Relaxed point defects in Ta5Si3 (I4/mcm)

Each is one defect in a periodic cell, named by the atoms that it adds and removes. Nearby atoms may have rearranged, and its site needn't be the most stable one. Unless it was free, the lattice is the bulk crystal's, which may come from another functional.

Pt in place of one Ta atom (PtSi18Ta29), relaxed in r2SCAN:
48
Lattice="0 9.9574 0 -9.9574 0 0 4.9787 -4.9787 7.6413" pbc="T T T"
Ta -4.979 0 1.274
Si 0 0 1.274
Si -4.979 4.979 1.274
Pt 0 4.979 1.274
Ta -0.77 2.177 2.548
Ta -2.802 4.209 2.548
Ta -7.155 5.748 2.548
Ta 0.77 7.781 2.548
Si -6.622 -1.643 2.552
Ta -2.193 -0.749 2.55
Ta -7.764 0.749 2.55
Si -3.336 1.643 2.552
Ta -5.728 2.785 2.55
Si 1.65 3.329 2.565
Si -1.65 6.628 2.565
Ta -4.23 7.172 2.55
Ta -4.979 0 3.828
Si 0 0 3.81
Si -4.979 4.979 3.81
Ta 0 4.979 3.836
Ta -5.722 -2.784 5.108
Ta -0.744 -2.194 5.08
Si -3.328 -1.651 5.104
Ta 2.194 -0.744 5.108
Ta -2.194 0.744 5.108
Si -6.629 1.651 5.104
Ta 0.744 2.194 5.08
Ta -4.235 2.784 5.108
Si -1.651 3.328 5.085
Ta 2.784 4.235 5.08
Ta -2.784 5.722 5.08
Si 1.651 6.629 5.085
Ta -4.979 0 6.353
Si 0 0 6.379
Si -4.979 4.979 6.379
Ta 0 4.979 6.361
Ta 2.785 -4.23 7.638
Si -1.643 -3.336 7.636
Ta -4.209 -2.802 7.64
Ta 0.749 -2.193 7.638
Si 3.329 -1.65 7.623
Ta -2.177 -0.77 7.64
Ta 2.177 0.77 7.64
Si -3.329 1.65 7.623
Ta -0.749 2.193 7.638
Ta 4.209 2.802 7.64
Si 1.643 3.336 7.636
Ta -2.785 4.23 7.638

Pt in place of one Si atom (PtSi17Ta30), relaxed in r2SCAN:
48
Lattice="0 9.9574 0 -9.9574 0 0 4.9787 -4.9787 7.6413" pbc="T T T"
Ta -2.188 0.741 0.002
Si -6.613 1.636 0.002
Ta -9.199 2.19 0.002
Ta -4.236 2.788 0.002
Si -1.654 3.322 0.002
Ta -7.13 4.168 0.001
Ta -2.786 5.735 0.002
Pt -8.287 6.647 0.003
Ta -5.69 7.179 0.002
Ta -0.808 7.804 0.001
Si -3.341 8.321 0.002
Ta -7.755 9.245 0.002
Ta -4.974 0.003 1.278
Si 0.005 0.003 1.278
Si -4.974 4.981 1.278
Ta -0.016 4.96 1.268
Ta -0.745 2.189 2.545
Si 1.654 3.335 2.542
Ta -2.788 4.231 2.544
Si -1.642 6.631 2.542
Si -6.613 -1.637 2.556
Ta -2.18 -0.745 2.568
Ta -7.762 0.752 2.562
Si -3.33 1.646 2.561
Ta -5.722 2.797 2.568
Ta -7.153 5.73 2.56
Ta -4.225 7.171 2.562
Ta 0.754 7.781 2.559
Ta -4.97 0.006 3.841
Si 0.009 0.007 3.822
Si -4.969 4.985 3.823
Ta 0.009 4.985 3.804
Ta -5.724 -2.79 5.1
Ta -0.743 -2.182 5.078
Si -3.324 -1.644 5.104
Ta 2.191 -0.748 5.101
Ta -2.174 0.752 5.085
Si -6.62 1.652 5.103
Ta 0.754 2.193 5.083
Ta -4.225 2.803 5.085
Si -1.635 3.342 5.089
Ta 2.799 4.233 5.078
Ta -2.783 5.731 5.083
Si 1.648 6.625 5.083
Ta -4.995 -0.018 6.377
Si 0.005 0.003 6.367
Si -4.974 4.982 6.367
Ta 0.005 4.981 6.367
